Relaxed surfaces of ScRh3B2 (P6/mmm)

Miller indices refer to the conventional cell with roughly a = 5.5 Å, c = 3.0 Å. A slab's termination, or an adsorbate's site, needn't be the most stable one. Unless it was free, the lattice is the bulk crystal's, which may come from another functional.

A (10-10) slab with C added as an adsorbate (8 B, 1 C, 12 Rh and 4 Sc atoms), relaxed in RPBE with the first 12 atoms held:
25
Lattice="-6.1435 0 0 -3.0718 -5.4077 0 0 0 22.7054" pbc="T T F"
B -6.144 -2.704 6.687
B -3.072 -2.704 6.687
Rh -7.679 -4.038 6.997
Rh -4.608 -4.038 6.997
Rh -4.608 -1.37 6.997
Rh -1.536 -1.37 6.997
B -3.072 0 7.751
B 0 0 7.751
Sc -6.144 -2.704 9.322
Sc -3.072 -2.704 9.322
Rh -4.608 0 9.322
Rh -1.536 0 9.322
B -6.144 -5.399 10.878
B -6.144 -0.08 10.896
Rh -4.601 -1.435 11.624
Rh -1.543 -1.435 11.624
Rh -7.737 -4.123 11.726
Rh -4.55 -4.123 11.726
B -6.144 -2.765 12.463
B -3.072 -2.687 12.703
Sc -3.072 -0.146 13.534
Sc -3.072 -5.268 13.779
Rh -7.531 -2.698 14.086
Rh -4.756 -2.698 14.086
C -6.144 -1.904 15.096

A (10-10) slab with C added as an adsorbate (8 B, 1 C, 12 Rh and 4 Sc atoms), relaxed in RPBE with the first 12 atoms held:
25
Lattice="-6.1435 0 0 -3.0718 -5.4077 0 0 0 22.7054" pbc="T T F"
B -6.144 -2.704 6.687
B -3.072 -2.704 6.687
Rh -7.679 -4.038 6.997
Rh -4.608 -4.038 6.997
Rh -4.608 -1.37 6.997
Rh -1.536 -1.37 6.997
B -3.072 0 7.751
B 0 0 7.751
Sc -6.144 -2.704 9.322
Sc -3.072 -2.704 9.322
Rh -4.608 0 9.322
Rh -1.536 0 9.322
B -6.146 -0.041 10.958
B -3.069 -0.041 10.958
Rh -7.679 -4.044 11.649
Rh -4.608 -4.049 11.648
Rh -4.608 -1.388 11.637
Rh -1.536 -1.381 11.632
B -6.152 -2.782 12.735
B -3.063 -2.782 12.735
Sc -6.154 -5.387 13.734
Sc -3.061 -5.387 13.734
Rh -4.608 -2.636 14.089
Rh -1.536 -2.581 14.066
C -4.608 -1.009 14.951

A (10-10) slab (8 B, 12 Rh and 4 Sc atoms), relaxed in RPBE with the first 12 atoms held:
24
Lattice="-6.1435 0 0 -3.0718 -5.4077 0 0 0 22.7054" pbc="T T F"
Rh -4.608 -2.704 6.111
Rh -1.536 -2.704 6.111
Sc -3.072 0 6.617
Sc 0 0 6.617
B -6.144 -2.704 7.46
B -3.072 -2.704 7.46
Rh -7.679 -4.056 8.542
Rh -4.608 -4.056 8.542
Rh -4.608 -1.352 8.542
Rh -1.536 -1.352 8.542
B -3.072 0 9.322
B 0 0 9.322
Sc -3.072 -2.846 10.821
Sc -6.144 -2.518 10.835
Rh -7.623 -5.407 10.874
Rh -4.664 -5.407 10.874
B -6.144 -5.363 12.452
Rh -7.727 -3.97 13.188
Rh -4.56 -3.97 13.188
Rh -4.664 -1.296 13.254
Rh -1.479 -1.296 13.254
B -6.144 -2.711 13.562
B -3.072 -2.57 13.557
B -3.072 -5.32 13.782

A (10-10) slab with O added as an adsorbate (8 B, 1 O, 12 Rh and 4 Sc atoms), relaxed in RPBE with the first 12 atoms held:
25
Lattice="-6.1435 0 0 -3.0718 -5.4077 0 0 0 22.7054" pbc="T T F"
B -6.144 -2.704 6.687
B -3.072 -2.704 6.687
Rh -7.679 -4.038 6.997
Rh -4.608 -4.038 6.997
Rh -4.608 -1.37 6.997
Rh -1.536 -1.37 6.997
B -3.072 0 7.751
B 0 0 7.751
Sc -6.144 -2.704 9.322
Sc -3.072 -2.704 9.322
Rh -4.608 0 9.322
Rh -1.536 0 9.322
B -6.14 -5.335 10.965
B -3.076 -5.335 10.965
Rh -7.68 -3.956 11.576
Rh -4.608 -3.96 11.605
Rh -4.608 -1.299 11.686
Rh -1.536 -1.306 11.682
B -6.143 -2.622 12.749
B -3.073 -2.622 12.749
Sc -6.175 -5.326 13.747
Sc -3.041 -5.326 13.747
Rh -4.608 -2.844 14.083
Rh -1.536 -2.676 14.083
O -7.68 -4.882 14.9

A (10-10) slab with O added as an adsorbate (8 B, 1 O, 12 Rh and 4 Sc atoms), relaxed in RPBE with the first 12 atoms held:
25
Lattice="-6.1435 0 0 -3.0718 -5.4077 0 0 0 22.7054" pbc="T T F"
B -6.144 -2.704 6.687
B -3.072 -2.704 6.687
Rh -7.679 -4.038 6.997
Rh -4.608 -4.038 6.997
Rh -4.608 -1.37 6.997
Rh -1.536 -1.37 6.997
B -3.072 0 7.751
B 0 0 7.751
Sc -6.144 -2.704 9.322
Sc -3.072 -2.704 9.322
Rh -4.608 0 9.322
Rh -1.536 0 9.322
B -3.069 0 10.963
B -0.003 0 10.963
Rh -7.679 -4.028 11.637
Rh -4.608 -4.029 11.63
Rh -4.608 -1.379 11.637
Rh -1.536 -1.378 11.63
B -6.144 -2.704 12.748
B -3.072 -2.704 12.748
Sc -6.113 0 13.75
Sc -3.102 0 13.75
Rh -4.608 -2.843 14.09
Rh -1.536 -2.564 14.09
O -4.608 0 14.939

A (10-10) slab with H added as an adsorbate (8 B, 1 H, 12 Rh and 4 Sc atoms), relaxed in RPBE with the first 12 atoms held:
25
Lattice="-6.1435 0 0 -3.0718 -5.4077 0 0 0 22.7054" pbc="T T F"
B -6.144 -2.704 6.687
B -3.072 -2.704 6.687
Rh -7.679 -4.038 6.997
Rh -4.608 -4.038 6.997
Rh -4.608 -1.37 6.997
Rh -1.536 -1.37 6.997
B -3.072 0 7.751
B 0 0 7.751
Sc -6.144 -2.704 9.322
Sc -3.072 -2.704 9.322
Rh -4.608 0 9.322
Rh -1.536 0 9.322
B -6.144 -0.137 10.926
B -3.072 -0.067 10.924
Rh -4.578 -1.467 11.603
Rh -1.566 -1.467 11.603
Rh -7.713 -4.139 11.734
Rh -4.574 -4.139 11.734
B -6.144 -2.82 12.631
B -3.072 -2.852 12.862
Sc -6.144 -0.178 13.629
Sc -3.072 -0.176 13.589
Rh -7.549 -2.627 14.098
Rh -4.738 -2.627 14.098
H -6.144 -1.994 15.196

A (10-10) slab with H added as an adsorbate (8 B, 1 H, 12 Rh and 4 Sc atoms), relaxed in RPBE with the first 12 atoms held:
25
Lattice="-6.1435 0 0 -3.0718 -5.4077 0 0 0 22.7054" pbc="T T F"
B -6.144 -2.704 6.687
B -3.072 -2.704 6.687
Rh -7.679 -4.038 6.997
Rh -4.608 -4.038 6.997
Rh -4.608 -1.37 6.997
Rh -1.536 -1.37 6.997
B -3.072 0 7.751
B 0 0 7.751
Sc -6.144 -2.704 9.322
Sc -3.072 -2.704 9.322
Rh -4.608 0 9.322
Rh -1.536 0 9.322
B -6.144 -5.366 10.927
B -6.144 -0.041 10.927
Rh -7.716 -4.04 11.669
Rh -4.571 -4.04 11.669
Rh -4.571 -1.368 11.669
Rh -1.572 -1.368 11.669
B -6.144 -2.704 12.618
B -3.072 -2.704 12.875
Sc -3.072 -5.402 13.599
Sc -3.072 -0.006 13.599
Rh -7.524 -2.704 14.101
Rh -4.763 -2.704 14.101
H -6.144 -2.704 15.348

A (10-10) slab with H added as an adsorbate (8 B, 1 H, 12 Rh and 4 Sc atoms), relaxed in RPBE with the first 12 atoms held:
25
Lattice="-6.1435 0 0 -3.0718 -5.4077 0 0 0 22.7054" pbc="T T F"
B -6.144 -2.704 6.687
B -3.072 -2.704 6.687
Rh -7.679 -4.038 6.997
Rh -4.608 -4.038 6.997
Rh -4.608 -1.37 6.997
Rh -1.536 -1.37 6.997
B -3.072 0 7.751
B 0 0 7.751
Sc -6.144 -2.704 9.322
Sc -3.072 -2.704 9.322
Rh -4.608 0 9.322
Rh -1.536 0 9.322
B -3.072 0 10.937
B 0 0 10.937
Rh -7.679 -4.033 11.655
Rh -4.608 -4.045 11.68
Rh -4.608 -1.363 11.68
Rh -1.536 -1.375 11.655
B -6.131 -2.704 12.769
B -3.085 -2.704 12.769
Sc -3.072 0 13.624
Sc 0 0 13.624
Rh -4.608 -2.704 14.122
Rh -1.536 -2.704 14.102
H -1.536 -2.704 15.738

A (10-10) slab with CH3 added as an adsorbate (8 B, 1 C, 3 H, 12 Rh and 4 Sc atoms), relaxed in RPBE with the first 12 atoms held:
28
Lattice="-6.1435 0 0 -3.0718 -5.4077 0 0 0 22.7054" pbc="T T F"
B -6.144 -2.704 6.687
B -3.072 -2.704 6.687
Rh -7.679 -4.038 6.997
Rh -4.608 -4.038 6.997
Rh -4.608 -1.37 6.997
Rh -1.536 -1.37 6.997
B -3.072 0 7.751
B 0 0 7.751
Sc -6.144 -2.704 9.322
Sc -3.072 -2.704 9.322
Rh -4.608 0 9.322
Rh -1.536 0 9.322
B -6.137 -5.316 10.938
B -3.079 -5.316 10.938
Rh -7.68 -3.936 11.584
Rh -4.608 -3.936 11.596
Rh -4.607 -1.261 11.711
Rh -1.536 -1.275 11.732
B -6.144 -2.607 12.746
B -3.072 -2.607 12.746
Sc -6.172 -5.265 13.65
Sc -3.043 -5.265 13.65
Rh -4.608 -2.797 14.076
Rh -1.536 -2.685 14.108
C -7.679 -4.621 15.488
H -7.68 -3.564 15.936
H -8.555 -5.083 15.992
H -6.804 -5.083 15.992

A (10-10) slab with CH3 added as an adsorbate (8 B, 1 C, 3 H, 12 Rh and 4 Sc atoms), relaxed in RPBE with the first 12 atoms held:
28
Lattice="-6.1435 0 0 -3.0718 -5.4077 0 0 0 22.7054" pbc="T T F"
B -6.144 -2.704 6.687
B -3.072 -2.704 6.687
Rh -7.679 -4.038 6.997
Rh -4.608 -4.038 6.997
Rh -4.608 -1.37 6.997
Rh -1.536 -1.37 6.997
B -3.072 0 7.751
B 0 0 7.751
Sc -6.144 -2.704 9.322
Sc -3.072 -2.704 9.322
Rh -4.608 0 9.322
Rh -1.536 0 9.322
B -6.139 -5.282 10.932
B -3.08 -5.281 10.926
Rh -7.679 -3.903 11.557
Rh -4.61 -3.905 11.59
Rh -4.609 -1.224 11.738
Rh -1.543 -1.243 11.774
B -6.151 -2.559 12.753
B -3.069 -2.554 12.769
Sc -6.158 -5.208 13.638
Sc -3.065 -5.204 13.602
Rh -7.672 -2.824 14.108
Rh -4.614 -2.8 14.083
H -4.7 -0.131 15.462
C -7.597 -4.425 15.636
H -6.612 -4.422 16.146
H -8.338 -4.177 16.411

A (10-10) slab with CH3 added as an adsorbate (8 B, 1 C, 3 H, 12 Rh and 4 Sc atoms), relaxed in RPBE with the first 12 atoms held:
28
Lattice="-6.1435 0 0 -3.0718 -5.4077 0 0 0 22.7054" pbc="T T F"
B -6.144 -2.704 6.687
B -3.072 -2.704 6.687
Rh -7.679 -4.038 6.997
Rh -4.608 -4.038 6.997
Rh -4.608 -1.37 6.997
Rh -1.536 -1.37 6.997
B -3.072 0 7.751
B 0 0 7.751
Sc -6.144 -2.704 9.322
Sc -3.072 -2.704 9.322
Rh -4.608 0 9.322
Rh -1.536 0 9.322
B -6.139 -5.333 10.905
B -3.074 -5.269 10.924
Rh -7.654 -3.933 11.587
Rh -4.617 -3.936 11.617
Rh -4.634 -1.253 11.73
Rh -1.488 -1.265 11.742
B -3.089 -2.577 12.608
B -6.161 -2.536 12.868
Sc -6.143 -5.245 13.534
Sc -3.042 -5.195 13.678
Rh -1.711 -2.778 14.086
Rh -4.541 -2.7 14.097
C -2.839 -3.652 15.785
H -2.919 -4.747 15.992
H -3.893 -3.265 16
H -2.263 -3.259 16.638

A (10-10) slab with CH3 added as an adsorbate (8 B, 1 C, 3 H, 12 Rh and 4 Sc atoms), relaxed in RPBE with the first 12 atoms held:
28
Lattice="-6.1435 0 0 -3.0718 -5.4077 0 0 0 22.7054" pbc="T T F"
Rh -4.608 -2.704 6.111
Rh -1.536 -2.704 6.111
Sc -3.072 0 6.617
Sc 0 0 6.617
B -6.144 -2.704 7.46
B -3.072 -2.704 7.46
Rh -7.679 -4.056 8.542
Rh -4.608 -4.056 8.542
Rh -4.608 -1.352 8.542
Rh -1.536 -1.352 8.542
B -3.072 0 9.322
B 0 0 9.322
Sc -3.071 -2.941 10.833
Sc -6.143 -2.467 10.83
Rh -4.542 -0.001 10.877
Rh -1.603 -0.001 10.876
B -6.139 -5.404 12.471
Rh -7.743 -4.051 13.211
Rh -4.532 -4.05 13.21
Rh -4.67 -1.352 13.213
Rh -1.462 -1.353 13.212
B -6.138 -2.803 13.502
B -3.066 -2.6 13.509
B -6.141 0 14.326
C -9.21 -5.403 15.917
H -4.091 -5.33 16.317
H -8.642 -4.548 16.316
H -5.692 -0.916 16.324
